Relaxed structures: P-421c Pd4Se(001) on Pca21 ZrO2(100)

1 cell of Pd4Se(001) on 1 of ZrO2(100), with [100] along [010]; the film is strained by −3.2% and −3.6% in the plane and +5.7% along its normal. The learned potential PET-MAD placed the film on the substrate, for up to three pairs of terminations. DFT then relaxed up to 6 Å on each side of the interface, with the rest of the substrate held and the rest of the film rigid, and the same atoms of each slab alone.

The interface (28 O, 20 Pd, 5 Se and 14 Zr atoms), relaxed in r2SCAN+rVV10:
67
Lattice="5.0641 0 0 0 5.0854 0 0 0 48" pbc="T T F"
O 0.026 3.837 7.274
O 2.509 1.144 7.457
Zr 1.216 2.555 8.224
Zr 3.831 5.036 8.38
O 2.74 3.485 9.079
O 0.097 1.267 9.335
O 0.111 3.8 9.872
O 2.765 0.863 10.201
Zr 3.851 2.543 10.82
Zr 1.19 5.065 11.108
O 2.205 3.311 11.704
O 4.886 1.264 12.122
O 4.88 3.803 12.443
O 2.175 0.709 12.914
Zr 1.179 2.551 13.45
Zr 3.885 0.008 13.775
O 2.889 3.252 14.311
O 0.195 1.272 14.838
O 0.195 3.814 15.023
O 2.889 0.709 15.55
Zr 3.885 2.551 16.086
Zr 1.179 0.008 16.411
O 2.175 3.252 16.947
O 4.869 1.272 17.474
O 4.869 3.814 17.659
O 2.175 0.709 18.186
Zr 1.179 2.551 18.722
Zr 3.885 0.008 19.047
O 2.889 3.252 19.583
O 0.196 1.259 20.064
O 0.181 3.811 20.363
O 2.879 0.742 20.818
Zr 3.886 2.524 21.376
Zr 1.205 5.079 21.689
O 2.263 3.321 22.246
O 4.949 1.285 22.647
O 5.005 3.868 23.159
O 2.269 0.806 23.478
Zr 1.261 2.489 24.076
Zr 3.873 0.023 24.338
O 2.85 3.426 24.872
O 4.998 1.424 25.191
Pd 0.88 0.786 26.923
Pd 2.248 3.276 26.877
Pd 3.449 0.7 27.917
Pd 4.748 3.282 27.945
Se 1.549 4.558 28.82
Pd 0.312 1.336 29.824
Pd 2.746 2.65 29.77
Pd 2.826 0.118 30.939
Pd 0.216 3.881 30.936
Se 4.041 2.01 31.838
Pd 0.851 0.797 32.784
Pd 2.171 3.21 32.78
Pd 3.378 0.67 33.925
Pd 4.702 3.33 33.922
Se 1.508 4.542 34.853
Pd 0.303 1.338 35.778
Pd 2.715 2.662 35.776
Pd 2.816 0.112 36.898
Pd 0.199 3.886 36.899
Se 4.035 2.003 37.813
Pd 0.817 0.805 38.831
Pd 2.192 3.196 38.835
Pd 3.361 0.63 39.788
Pd 4.71 3.371 39.794
Se 1.504 4.543 40.805

The strained slab of P-421c Pd4Se(001) alone (20 Pd and 5 Se atoms), relaxed in r2SCAN+rVV10:
25
Lattice="5.0641 0 0 0 5.0854 0 0 0 26.88" pbc="T T F"
Pd 0.862 0.804 6.49
Pd 2.33 3.083 6.489
Pd 3.466 0.659 7.478
Pd 4.789 3.228 7.478
Se 1.596 4.485 8.295
Pd 0.388 1.28 9.326
Pd 2.807 2.607 9.328
Pd 2.903 0.055 10.459
Pd 0.291 3.833 10.461
Se 4.131 1.941 11.368
Pd 0.94 0.738 12.308
Pd 2.26 3.151 12.305
Pd 3.467 0.611 13.449
Pd 4.792 3.271 13.447
Se 1.597 4.482 14.378
Pd 0.392 1.279 15.303
Pd 2.804 2.603 15.301
Pd 2.906 0.053 16.423
Pd 0.289 3.827 16.424
Se 4.124 1.944 17.338
Pd 0.906 0.746 18.356
Pd 2.281 3.137 18.359
Pd 3.45 0.571 19.313
Pd 4.799 3.312 19.319
Se 1.593 4.484 20.329

The interface (28 O, 20 Pd, 5 Se and 14 Zr atoms), relaxed in r2SCAN+rVV10:
67
Lattice="5.0641 0 0 0 5.0854 0 0 0 48" pbc="T T F"
O 0.026 3.837 7.407
O 2.509 1.144 7.59
Zr 1.216 2.555 8.357
Zr 3.831 5.036 8.513
O 2.74 3.485 9.212
O 0.097 1.267 9.468
O 0.111 3.8 10.005
O 2.765 0.863 10.335
Zr 3.851 2.543 10.954
Zr 1.19 5.065 11.241
O 2.205 3.311 11.837
O 4.886 1.264 12.255
O 4.88 3.803 12.576
O 2.175 0.709 13.047
Zr 1.179 2.551 13.583
Zr 3.885 0.008 13.908
O 2.889 3.252 14.444
O 0.195 1.272 14.971
O 0.195 3.814 15.156
O 2.889 0.709 15.683
Zr 3.885 2.551 16.219
Zr 1.179 0.008 16.544
O 2.175 3.252 17.08
O 4.869 1.272 17.607
O 4.869 3.814 17.792
O 2.175 0.709 18.319
Zr 1.179 2.551 18.855
Zr 3.885 0.008 19.18
O 2.889 3.252 19.716
O 0.189 1.263 20.197
O 0.182 3.811 20.487
O 2.869 0.746 20.95
Zr 3.878 2.532 21.512
Zr 1.205 5.077 21.814
O 2.256 3.339 22.404
O 4.929 1.254 22.768
O 4.937 3.818 23.232
O 2.243 0.836 23.62
Zr 1.172 2.482 24.203
Zr 3.844 5.078 24.435
O 2.65 3.56 25.09
O 4.902 1.406 25.344
Pd 0.282 2.934 26.845
Pd 2.856 4.087 27.164
Se 1.846 1.149 27.659
Pd 0.1 4.858 28.691
Pd 3.733 2.076 28.878
Pd 1.216 2.338 29.814
Pd 2.583 4.764 29.854
Se 4.438 3.571 30.791
Pd 0.579 0.377 31.7
Pd 3.206 1.694 31.735
Pd 0.689 2.916 32.852
Pd 3.094 4.241 32.855
Se 1.892 1.037 33.783
Pd 3.765 2.24 34.715
Pd 0.021 4.912 34.712
Pd 1.218 2.529 35.712
Pd 2.607 4.882 35.938
Se 4.387 3.441 36.96
Pd 0.116 0.571 37.348
Pd 2.779 1.906 37.813
Pd 2.152 4.549 38.715
Pd 0.397 2.591 39.154
Pd 4.386 0.091 39.98
Pd 3.083 2.661 40.398
Se 1.544 0.823 40.595

The strained slab of P-421c Pd4Se(001) alone (20 Pd and 5 Se atoms), relaxed in r2SCAN+rVV10:
25
Lattice="5.0641 0 0 0 5.0854 0 0 0 26.88" pbc="T T F"
Se 1.983 0.694 6.607
Pd 0.147 2.247 6.895
Pd 2.724 3.546 7.31
Pd 0.28 4.63 8.117
Pd 3.335 1.247 8.499
Pd 0.946 1.881 9.474
Pd 2.282 4.314 9.941
Se 4.518 3.549 10.283
Pd 3.103 1.723 11.321
Pd 0.372 0.334 11.575
Pd 0.669 2.898 12.563
Pd 3.074 4.224 12.567
Se 1.873 1.02 13.494
Pd 3.746 2.223 14.427
Pd 0.001 4.895 14.423
Pd 1.198 2.512 15.424
Pd 2.587 4.865 15.649
Se 4.367 3.424 16.671
Pd 0.097 0.554 17.059
Pd 2.76 1.889 17.525
Pd 2.132 4.532 18.426
Pd 0.378 2.574 18.866
Pd 4.366 0.074 19.691
Pd 3.064 2.644 20.109
Se 1.524 0.806 20.306

The interface (28 O, 20 Pd, 5 Se and 14 Zr atoms), relaxed in r2SCAN+rVV10:
67
Lattice="5.0641 0 0 0 5.0854 0 0 0 46.08" pbc="T T F"
O 0.026 3.837 6.586
O 2.509 1.144 6.769
Zr 1.216 2.555 7.536
Zr 3.831 5.036 7.692
O 2.74 3.485 8.391
O 0.097 1.267 8.647
O 0.111 3.8 9.184
O 2.765 0.863 9.513
Zr 3.851 2.543 10.132
Zr 1.19 5.065 10.42
O 2.205 3.311 11.015
O 4.886 1.264 11.434
O 4.88 3.803 11.755
O 2.175 0.709 12.226
Zr 1.179 2.551 12.762
Zr 3.885 0.008 13.087
O 2.889 3.252 13.623
O 0.195 1.272 14.15
O 0.195 3.814 14.335
O 2.889 0.709 14.862
Zr 3.885 2.551 15.398
Zr 1.179 0.008 15.723
O 2.175 3.252 16.259
O 4.869 1.272 16.786
O 4.869 3.814 16.971
O 2.175 0.709 17.498
Zr 1.179 2.551 18.034
Zr 3.885 0.008 18.358
O 2.889 3.252 18.895
O 0.188 1.263 19.374
O 0.183 3.811 19.663
O 2.867 0.748 20.13
Zr 3.879 2.535 20.692
Zr 1.197 5.082 20.992
O 2.266 3.352 21.6
O 4.918 1.253 21.942
O 4.946 3.812 22.401
O 2.222 0.842 22.796
Zr 1.188 2.502 23.406
Zr 3.827 5.074 23.583
O 2.675 3.512 24.299
O 4.914 1.412 24.483
Se 0.279 4.031 26.085
Pd 3.933 0.871 26.361
Pd 2.649 3.213 26.531
Pd 1.49 0.563 27.505
Pd 4.987 2.853 28.138
Se 2.668 2.225 28.758
Pd 4.162 0.313 29.254
Pd 1.706 4.201 29.817
Pd 1.314 1.628 30.774
Pd 4.007 2.929 30.81
Se 0.086 4.845 31.692
Pd 3.279 0.971 32.62
Pd 1.96 3.642 32.624
Pd 0.747 1.09 33.762
Pd 4.486 3.516 33.765
Se 2.618 2.299 34.683
Pd 3.838 0.425 35.609
Pd 1.405 4.181 35.606
Pd 1.314 1.636 36.721
Pd 3.931 2.969 36.719
Se 0.084 4.846 37.718
Pd 3.294 1.018 38.61
Pd 1.948 3.597 38.607
Pd 0.839 1.18 39.513
Pd 4.403 3.437 39.521

The strained slab of P-421c Pd4Se(001) alone (20 Pd and 5 Se atoms), relaxed in r2SCAN+rVV10:
25
Lattice="5.0641 0 0 0 5.0854 0 0 0 26.88" pbc="T T F"
Se 5.02 4.911 6.562
Pd 3.146 1.005 7.566
Pd 1.811 3.705 7.566
Pd 4.355 3.57 8.543
Pd 0.603 1.147 8.552
Se 2.485 2.355 9.515
Pd 3.692 0.458 10.448
Pd 1.266 4.246 10.444
Pd 1.16 1.703 11.578
Pd 3.804 3.001 11.58
Se 5.016 4.892 12.499
Pd 3.144 1.018 13.428
Pd 1.825 3.689 13.432
Pd 0.612 1.137 14.57
Pd 4.352 3.563 14.573
Se 2.483 2.346 15.491
Pd 3.703 0.472 16.417
Pd 1.27 4.228 16.414
Pd 1.179 1.683 17.529
Pd 3.796 3.016 17.526
Se 5.014 4.893 18.525
Pd 3.159 1.065 19.418
Pd 1.814 3.644 19.415
Pd 0.704 1.227 20.321
Pd 4.268 3.484 20.328
